Relaxed structures: Ta2MoS5Se

One point defect at a time was put into a sheet of Ta2MoS5Se: Ta vacancy; Se vacancy. The perfect cell has 36 atoms. Its lattice was held, and the atoms relaxed.

A sheet of Ta2MoS5Se, relaxed in r2SCAN:
36
Lattice="-11.4922 0.0066 0 5.7298 -9.9619 0 0 0 16.3108" pbc="T T F"
S -3.383 -9.114 6.526
S 2.363 -9.117 6.526
S -6.218 -7.473 6.526
S -0.472 -7.476 6.526
S -6.248 -4.133 6.526
S -0.502 -4.136 6.526
S -9.083 -2.492 6.526
S -3.336 -2.495 6.526
S -3.383 -5.845 6.577
S 2.363 -5.848 6.577
S -6.248 -0.864 6.577
S -0.502 -0.867 6.577
Ta -1.46 -9.12 8.066
Ta 4.286 -9.124 8.066
Mo -4.341 -7.5 8.078
Mo 1.405 -7.503 8.078
Ta -7.181 -5.809 8.066
Ta -1.435 -5.812 8.066
Ta -4.325 -4.139 8.066
Ta 1.421 -4.143 8.066
Mo -7.206 -2.519 8.078
Mo -1.46 -2.522 8.078
Ta -10.046 -0.828 8.066
Ta -4.3 -0.831 8.066
S -3.383 -9.12 9.607
S 2.364 -9.123 9.607
S -6.223 -7.475 9.607
S -0.477 -7.479 9.607
S -6.247 -4.139 9.607
S -0.501 -4.142 9.607
S -9.088 -2.494 9.607
S -3.342 -2.498 9.607
Se -3.384 -5.846 9.783
Se 2.362 -5.849 9.783
Se -6.249 -0.865 9.783
Se -0.503 -0.869 9.783

A sheet of Ta2MoS5Se, relaxed in PBEsol:
36
Lattice="-11.3375 0.0027 0 5.6494 -9.8297 0 0 0 16.3108" pbc="T T F"
S -3.344 -8.991 6.521
S 2.324 -8.992 6.521
S -6.13 -7.378 6.521
S -0.462 -7.379 6.521
S -6.169 -4.076 6.521
S -0.5 -4.077 6.521
S -8.955 -2.463 6.521
S -3.286 -2.465 6.521
S -3.342 -5.773 6.567
S 2.327 -5.775 6.567
S -6.166 -0.858 6.567
S -0.498 -0.86 6.567
Ta -1.445 -9.004 8.066
Ta 4.223 -9.005 8.066
Mo -4.283 -7.4 8.077
Mo 1.385 -7.401 8.077
Ta -7.087 -5.738 8.066
Ta -1.419 -5.739 8.066
Ta -4.27 -4.089 8.066
Ta 1.399 -4.09 8.066
Mo -7.108 -2.485 8.077
Mo -1.439 -2.487 8.077
Ta -9.912 -0.823 8.066
Ta -4.243 -0.824 8.066
S -3.343 -8.997 9.613
S 2.325 -8.998 9.613
S -6.136 -7.38 9.613
S -0.468 -7.382 9.613
S -6.168 -4.082 9.613
S -0.499 -4.084 9.613
S -8.961 -2.466 9.613
S -3.292 -2.467 9.613
Se -3.342 -5.773 9.792
Se 2.327 -5.775 9.792
Se -6.167 -0.859 9.792
Se -0.498 -0.86 9.792

A neutral Ta vacancy in a sheet of Ta2MoS5Se, 36-atom cell, spin-polarized, relaxed in r2SCAN:
35
Lattice="-11.4922 0.0066 0 5.7298 -9.9619 0 0 0 16.3108" pbc="T T F"
S 2.389 -9.161 6.519
S -3.357 -9.085 6.519
S -6.219 -7.501 6.517
S -0.437 -7.447 6.541
S -6.283 -4.129 6.529
S -0.588 -4.105 6.486
S -3.363 -2.474 6.53
S -6.222 -0.82 6.523
S -3.385 -5.843 6.583
S -9.029 -2.442 6.554
S -0.491 -0.908 6.61
S 2.327 -5.865 6.682
Ta -7.214 -5.848 8.048
Mo -7.172 -2.436 8.046
Ta -1.425 -9.148 8.061
Ta 4.26 -9.116 8.079
Mo 1.438 -7.573 8.086
Mo -4.353 -7.495 8.079
Ta -1.399 -5.719 8.053
Ta -4.311 -4.131 8.059
Mo -1.49 -2.602 8.086
Ta -9.992 -0.832 8.064
Ta -4.337 -0.826 8.074
S -9.046 -2.482 9.531
S 2.385 -9.167 9.642
S -3.363 -9.099 9.609
S -6.235 -7.488 9.626
S -0.451 -7.454 9.586
S -6.29 -4.126 9.567
S -3.373 -2.492 9.612
S -0.585 -4.147 9.668
Se 2.354 -5.9 9.756
Se -3.39 -5.838 9.773
Se -0.478 -0.923 9.76
Se -6.257 -0.84 9.82

A neutral Ta vacancy in a sheet of Ta2MoS5Se, 36-atom cell, spin-polarized, relaxed in PBEsol (doubtful):
35
Lattice="-11.3375 0.0027 0 5.6494 -9.8297 0 0 0 16.3108" pbc="T T F"
S -3.338 -8.994 6.536
S 2.358 -9.025 6.513
S -6.114 -7.416 6.507
S -0.44 -7.358 6.531
S -6.169 -4.069 6.492
S -8.894 -2.468 6.537
S -3.27 -2.456 6.541
S -6.126 -0.824 6.525
S -3.316 -5.787 6.596
S 2.316 -5.808 6.568
S -0.444 -4.036 6.58
S -0.483 -0.915 6.629
Ta -7.126 -5.743 7.995
Mo -7.089 -2.436 8.018
Ta -1.429 -9.028 8.057
Ta 4.222 -8.997 8.084
Mo -4.299 -7.403 8.088
Mo 1.401 -7.445 8.063
Ta -1.346 -5.646 8.063
Ta -4.253 -4.084 8.06
Mo -1.46 -2.542 8.129
Ta -9.875 -0.887 8.096
Ta -4.261 -0.812 8.074
S -6.22 -4.075 9.55
S -3.338 -8.986 9.609
S 2.335 -9.001 9.632
S -6.177 -7.354 9.613
S -0.451 -7.372 9.588
Se 2.209 -5.669 9.631
S -8.936 -2.48 9.588
S -3.336 -2.464 9.632
Se -3.354 -5.772 9.785
S -0.636 -4.091 9.753
Se -6.195 -0.862 9.809
Se -0.487 -0.898 9.805

A neutral Se vacancy in a sheet of Ta2MoS5Se, 36-atom cell, relaxed in r2SCAN:
35
Lattice="-11.4922 0.0066 0 5.7298 -9.9619 0 0 0 16.3108" pbc="T T F"
S -3.317 -9.085 6.444
S -6.226 -7.402 6.444
S 2.327 -9.09 6.462
S -0.466 -7.464 6.546
S -0.521 -4.189 6.501
S -6.24 -4.122 6.546
S -9.041 -2.51 6.462
S -3.372 -2.538 6.501
S -3.397 -5.869 6.57
S 2.349 -5.815 6.567
S -6.212 -0.859 6.567
S -0.521 -0.899 7.113
Ta 4.201 -8.912 7.965
Mo -4.358 -7.529 8.049
Ta -9.82 -0.797 7.965
Ta -1.42 -9.145 8.064
Mo 1.423 -7.489 8.077
Ta -7.222 -5.786 8.064
Ta -1.463 -5.813 8.083
Ta -4.312 -4.164 8.083
Ta 1.385 -4.12 8.052
Mo -1.578 -2.727 8.087
Mo -7.203 -2.496 8.077
Ta -4.262 -0.851 8.052
S -3.395 -9.135 9.595
S 2.415 -9.146 9.594
S -6.23 -7.494 9.595
S -0.462 -7.485 9.599
S -6.26 -4.129 9.599
S -0.496 -4.149 9.639
S -9.134 -2.461 9.594
S -3.351 -2.496 9.639
Se -3.413 -5.896 9.79
Se 2.355 -5.819 9.782
Se -6.219 -0.856 9.782

A neutral Se vacancy in a sheet of Ta2MoS5Se, 36-atom cell, relaxed in PBEsol:
35
Lattice="-11.3375 0.0027 0 5.6494 -9.8297 0 0 0 16.3108" pbc="T T F"
S -3.278 -8.962 6.451
S 2.28 -8.957 6.458
S -0.462 -7.37 6.545
S -6.138 -7.306 6.451
S -6.161 -4.071 6.545
S -0.522 -4.13 6.497
S -8.903 -2.484 6.458
S -3.322 -2.51 6.497
S -3.353 -5.792 6.564
S 2.31 -5.746 6.559
S -6.133 -0.859 6.559
S -0.507 -0.875 7.01
Ta 4.134 -8.82 7.969
Ta -9.707 -0.809 7.969
Ta -1.405 -9.031 8.07
Mo -4.299 -7.427 8.051
Mo 1.398 -7.387 8.083
Ta -7.131 -5.717 8.07
Ta -1.444 -5.74 8.089
Ta -4.258 -4.112 8.089
Ta 1.365 -4.06 8.053
Mo -1.535 -2.651 8.071
Mo -7.101 -2.467 8.083
Ta -4.2 -0.839 8.053
S -3.36 -9.018 9.6
S 2.368 -9.015 9.606
S -6.146 -7.405 9.6
S -0.459 -7.391 9.612
S -6.18 -4.079 9.612
S -0.497 -4.08 9.638
S -3.29 -2.463 9.638
S -8.996 -2.437 9.606
Se -3.37 -5.822 9.804
Se 2.312 -5.745 9.796
Se -6.133 -0.857 9.796
